Relaxed crystal structures

ErPtZn (Pnma), relaxed in r2SCAN:
{"group": "Pnma", "cell": {"a": 6.879, "b": 4.048, "c": 8.124}, "sites": [["Er", "4c", 0.0464, 0.25, 0.1852], ["Pt", "4c", 0.2487, 0.25, 0.8772], ["Zn", "4c", 0.1337, 0.25, 0.5632]]}

CsKPt (Pnma), relaxed in r2SCAN:
{"group": "Pnma", "cell": {"a": 8.559, "b": 5.171, "c": 9.666}, "sites": [["Cs", "4c", 0.0222, 0.25, 0.1777], ["Pt", "4c", 0.2681, 0.25, 0.8905], ["K", "4c", 0.1464, 0.25, 0.5744]]}

CsLiPt (P4/nmm), relaxed in r2SCAN:
{"group": "P4/nmm", "origin": 2, "cell": {"a": 4.531, "c": 7.904}, "sites": [["Li", "2a", 0.75, 0.25, 0], ["Pt", "2c", 0.25, 0.25, 0.1666], ["Cs", "2c", 0.25, 0.25, 0.6636]]}

CsRbPt (F-43m), relaxed in r2SCAN:
{"group": "F-43m", "cell": {"a": 7.99}, "sites": [["Cs", "4a", 0, 0, 0], ["Pt", "4c", 0.25, 0.25, 0.25], ["Rb", "4b", 0.5, 0.5, 0.5]]}

CsPtTl (Pnma), relaxed in r2SCAN:
{"group": "Pnma", "cell": {"a": 8.567, "b": 5.003, "c": 8.417}, "sites": [["Cs", "4c", 0.0165, 0.25, 0.1631], ["Pt", "4c", 0.3187, 0.25, 0.89], ["Tl", "4c", 0.1496, 0.25, 0.577]]}
